Relaxed crystal structures

Ba5Si8O21 (C2/c), relaxed in r2SCAN0:
{"group": "C2/c", "cell": {"a": 32.802, "b": 4.688, "c": 13.87, "beta": 98.06}, "sites": [["Ba", "4a", 0, 0, 0], ["Ba", "8f", 0.1119, 0.4832, 0.4442], ["Ba", "8f", 0.2181, 0.0205, 0.8837], ["Si", "8f", 0.0493, 0.0782, 0.7765], ["Si", "8f", 0.0715, 0.427, 0.1605], ["Si", "8f", 0.1652, 0.4383, 0.2087], ["Si", "8f", 0.1931, 0.0596, 0.6012], ["O", "4e", 0, 0.9393, 0.25], ["O", "8f", 0.0438, 0.5044, 0.0623], ["O", "8f", 0.0631, 0.4067, 0.7591], ["O", "8f", 0.0648, 0.0088, 0.385], ["O", "8f", 0.067, 0.0937, 0.1892], ["O", "8f", 0.1195, 0.476, 0.1468], ["O", "8f", 0.1601, -0.0235, 0.0065], ["O", "8f", 0.1678, 0.5131, 0.3198], ["O", "8f", 0.1804, 0.1115, 0.1967], ["O", "8f", 0.1954, 0.3876, 0.6456], ["O", "8f", 0.2387, -0.0078, 0.581]]}

PbSiO3 (P2/c), relaxed in r2SCAN0:
{"group": "P2/c", "cell": {"a": 11.242, "b": 7.033, "c": 12.983, "beta": 119.98}, "sites": [["Pb", "4g", 0.1285, 0.4419, 0.1747], ["Pb", "4g", 0.2026, 0.1927, 0.8991], ["Pb", "4g", 0.4347, 0.118, 0.3444], ["Si", "4g", 0.1388, 0.0948, 0.6065], ["Si", "4g", 0.2502, 0.3197, 0.4609], ["Si", "4g", 0.4629, 0.372, 0.8451], ["O", "2a", 0, 0, 0], ["O", "2f", 0.5, 0.7258, 0.25], ["O", "4g", 0.1045, 0.2174, 0.6946], ["O", "4g", 0.1436, 0.4574, 0.3559], ["O", "4g", 0.1841, 0.2582, 0.5425], ["O", "4g", 0.2475, 0.0712, 0.1686], ["O", "4g", 0.2831, 0.1335, 0.4083], ["O", "4g", 0.3618, 0.4501, 0.2878], ["O", "4g", 0.389, 0.4422, 0.5444], ["O", "4g", 0.3994, 0.208, 0.8895]]}

La2Si3O9 (P-1), relaxed in r2SCAN0:
{"group": "P-1", "cell": {"a": 6.797, "b": 9.824, "c": 6.853, "alpha": 74.69, "beta": 102.72, "gamma": 86.45}, "sites": [["La", "2i", 0.0385, 0.8452, 0.2476], ["La", "2i", 0.2686, 0.4986, 0.7683], ["Si", "2i", 0.1715, 0.206, 0.1761], ["Si", "2i", 0.2284, 0.464, 0.2905], ["Si", "2i", 0.521, 0.2168, 0.5208], ["O", "2i", 0.235, 0.2567, 0.9598], ["O", "2i", 1.0078, 0.0986, 0.1456], ["O", "2i", 0.0704, 0.3555, 0.2148], ["O", "2i", 0.3585, 0.515, 0.1245], ["O", "2i", 0.0933, 0.5778, 0.3482], ["O", "2i", 0.3811, 0.3674, 0.5134], ["O", "2i", 0.6992, 0.2621, 0.4058], ["O", "2i", 0.6307, 0.1344, 0.7536], ["O", "2i", 0.3494, 0.1434, 0.3903]]}

Sr2ZnSi2O7 (P-421m), relaxed in r2SCAN0:
{"group": "P-42_1m", "cell": {"a": 7.97, "c": 5.148}, "sites": [["Sr", "4e", 0.1656, 0.6656, 0.493], ["Zn", "2a", 0, 0, 0], ["Si", "4e", 0.3614, 0.8614, 0.0534], ["O", "2c", 0, 0.5, 0.8402], ["O", "4e", 0.3602, 0.8602, 0.7443], ["O", "8f", 0.0799, 0.1907, 0.8021]]}
